Relaxed point defects in MgZn4Te5 (I-4)

Each is one defect in a periodic cell, named by the atoms that it adds and removes. Nearby atoms may have rearranged, and its site needn't be the most stable one. Unless it was free, the lattice is the bulk crystal's, which may come from another functional.

Mg in place of one Te atom (Mg6Te24Zn20, charge +2), relaxed in r2SCAN+rVV10:
50
Lattice="0 9.7252 0 -9.7252 0 0 -4.8626 4.8626 15.3978" pbc="T T T"
Mg -9.518 0.4 0.261
Te -2.85 3.92 1.383
Te -6.912 5.791 1.461
Te -4.834 9.686 1.484
Te -0.941 7.882 1.569
Mg -8.219 3.029 2.401
Zn -8.817 6.773 3.026
Mg -4.83 4.861 3.062
Zn -2.934 8.711 3.064
Zn -1.317 2.998 3.203
Zn -6.588 10.443 3.194
Te -5.929 2.825 4.622
Te -9.729 4.812 4.576
Te -7.753 8.63 4.565
Te -2.037 10.683 4.568
Te -3.844 6.855 4.671
Zn -7.831 3.851 6.212
Zn -1.977 5.846 6.221
Zn -5.809 7.776 6.177
Mg -9.723 9.718 6.199
Zn -3.891 11.602 6.217
Te -2.864 3.831 7.621
Te -6.88 5.846 7.601
Te -4.879 9.704 7.708
Te -10.735 7.702 7.78
Te -8.717 11.712 7.791
Mg -4.875 4.858 9.239
Zn -8.749 6.748 9.238
Zn -10.691 2.938 9.258
Zn -2.94 8.763 9.261
Zn -6.777 10.689 9.273
Te -7.718 8.685 10.691
Te -11.749 10.756 10.731
Te -9.69 4.842 10.8
Te -3.843 6.861 10.841
Te -5.889 12.592 10.857
Zn -11.656 5.767 12.277
Zn -5.85 7.763 12.281
Mg -9.714 9.719 12.28
Zn -3.903 11.714 12.316
Zn -7.771 13.626 12.379
Te -4.918 9.749 13.8
Te -6.754 5.871 13.874
Te -10.699 7.655 13.883
Te -8.709 11.711 13.926
Te -12.653 13.643 13.879
Zn -12.595 8.896 15.071
Zn -10.701 12.671 15.3
Zn -8.706 6.776 15.356
Zn -6.713 10.837 15.392

Zn in place of one Te atom (Mg5Te24Zn21, charge +2), relaxed in r2SCAN+rVV10:
50
Lattice="0 9.7252 0 -9.7252 0 0 -4.8626 4.8626 15.3978" pbc="T T T"
Te -2.913 3.89 1.427
Te -6.867 5.844 1.423
Te -4.881 9.732 1.529
Te -8.69 2.051 1.641
Te -1.076 7.716 1.595
Zn -8.648 7.035 2.821
Zn -1.104 2.775 2.88
Mg -4.898 4.877 3.083
Zn -2.967 8.831 3.073
Zn -6.789 10.651 3.084
Zn -10.344 5.154 4.151
Te -3.839 6.897 4.648
Te -7.715 8.679 4.569
Te -1.99 10.767 4.575
Te -5.865 2.828 4.661
Mg -9.711 9.721 6.149
Zn -5.802 7.812 6.163
Zn -3.911 11.612 6.162
Zn -2.148 5.946 6.361
Zn -7.395 3.673 6.527
Te -2.831 3.81 7.61
Te -6.874 5.908 7.634
Te -4.856 9.712 7.701
Te -10.695 7.727 7.78
Te -8.734 11.674 7.828
Zn -10.696 2.965 9.294
Mg -4.843 4.865 9.259
Zn -8.761 6.753 9.302
Zn -2.941 8.763 9.256
Zn -6.757 10.646 9.294
Te -7.721 8.69 10.724
Te -11.74 10.744 10.708
Te -9.73 4.858 10.807
Te -3.842 6.877 10.844
Te -5.872 12.573 10.842
Zn -7.796 3.89 12.318
Zn -11.662 5.833 12.323
Zn -5.837 7.788 12.313
Mg -9.73 9.729 12.311
Zn -3.898 11.648 12.317
Te -6.864 5.865 13.794
Te -4.873 9.722 13.833
Te -12.588 13.577 13.793
Te -10.747 7.718 13.915
Te -8.722 11.741 13.912
Zn -8.778 6.751 15.346
Zn -12.696 8.747 15.334
Zn -6.784 10.693 15.323
Mg -14.575 4.89 15.395
Zn -10.687 12.682 15.362

Zn in place of one Te atom (Mg5Te24Zn21, charge +1, atomic moments summing to 0.5 μB), relaxed in r2SCAN+rVV10:
50
Lattice="0 9.7252 0 -9.7252 0 0 -4.8626 4.8626 15.3978" pbc="T T T"
Mg -9.726 0.044 0.027
Zn -7.85 3.903 0.007
Te -2.881 3.843 1.423
Te -6.946 5.899 1.473
Te -4.893 9.746 1.495
Te -1.019 7.716 1.587
Te -8.783 2.081 1.677
Zn -6.808 0.989 3.015
Mg -4.892 4.876 2.986
Zn -2.97 8.765 2.984
Zn -1.116 2.92 3.147
Zn -8.762 6.869 3.143
Zn -10.01 5.011 4.197
Te -7.664 8.769 4.548
Te -2.036 10.661 4.546
Te -5.837 2.855 4.628
Te -3.844 6.861 4.607
Zn -5.786 7.836 6.118
Mg -9.707 9.723 6.116
Zn -3.894 11.591 6.126
Zn -2.127 5.932 6.291
Zn -7.396 3.7 6.469
Te -2.821 3.808 7.581
Te -6.865 5.922 7.612
Te -4.856 9.719 7.699
Te -10.695 7.717 7.755
Te -8.739 11.701 7.794
Mg -4.838 4.856 9.227
Zn -2.934 8.764 9.24
Zn -10.696 2.975 9.283
Zn -8.755 6.756 9.285
Zn -6.774 10.653 9.27
Te -7.73 8.698 10.719
Te -11.73 10.743 10.704
Te -9.732 4.868 10.804
Te -3.849 6.874 10.822
Te -5.878 12.574 10.826
Zn -11.67 5.84 12.327
Zn -5.834 7.794 12.313
Mg -9.734 9.724 12.335
Zn -3.906 11.642 12.317
Zn -7.808 13.602 12.324
Te -6.867 5.864 13.776
Te -4.876 9.722 13.838
Te -12.614 13.587 13.782
Te -10.783 7.727 13.928
Te -8.732 11.738 13.936
Zn -8.777 6.779 15.336
Zn -6.782 10.694 15.372
Zn -10.735 12.674 15.384

Zn in place of one Te atom (Mg5Te24Zn21, charge -1, atomic moments summing to 0.5 μB), relaxed in r2SCAN+rVV10:
50
Lattice="0 9.7252 0 -9.7252 0 0 -4.8626 4.8626 15.3978" pbc="T T T"
Zn -3.908 1.98 0.028
Zn -7.831 3.994 0.032
Mg -9.737 0.137 0.089
Zn -1.916 5.915 0.059
Te -6.784 6.019 1.331
Te -2.935 3.945 1.512
Te -1.036 7.821 1.627
Te -4.9 9.803 1.56
Te -8.785 2.191 1.745
Zn -8.68 6.848 2.991
Zn -6.813 1.063 3.144
Mg -4.952 5.007 3.149
Zn -3.087 8.641 3.128
Zn -1.156 3.057 3.248
Zn -9.234 4.909 4.148
Te -7.754 8.79 4.541
Te -2.12 10.677 4.584
Te -5.979 2.962 4.769
Te -3.747 6.796 4.803
Zn -10.635 3.774 5.747
Zn -5.825 7.77 6.033
Zn -8.036 3.916 6.243
Mg -9.814 9.624 6.228
Zn -4.002 11.598 6.226
Te -2.789 3.802 7.575
Te -6.944 5.908 7.608
Te -10.828 7.549 7.67
Te -4.913 9.659 7.723
Te -8.74 11.64 7.855
Mg -4.833 4.968 9.12
Zn -8.851 6.889 9.188
Zn -12.577 8.757 9.168
Zn -6.75 10.669 9.304
Zn -10.72 12.641 9.307
Te -9.732 4.904 10.766
Te -3.857 6.917 10.83
Te -7.752 8.729 10.759
Te -11.766 10.728 10.759
Te -5.83 12.67 10.772
Zn -7.775 3.961 12.262
Zn -11.653 5.872 12.302
Zn -5.836 7.84 12.324
Zn -3.922 11.709 12.324
Mg -9.746 9.766 12.372
Te -6.878 5.927 13.808
Te -12.633 13.669 13.799
Te -4.897 9.787 13.868
Te -8.656 11.812 13.881
Te -10.781 7.747 13.958
Zn -10.638 12.805 15.294
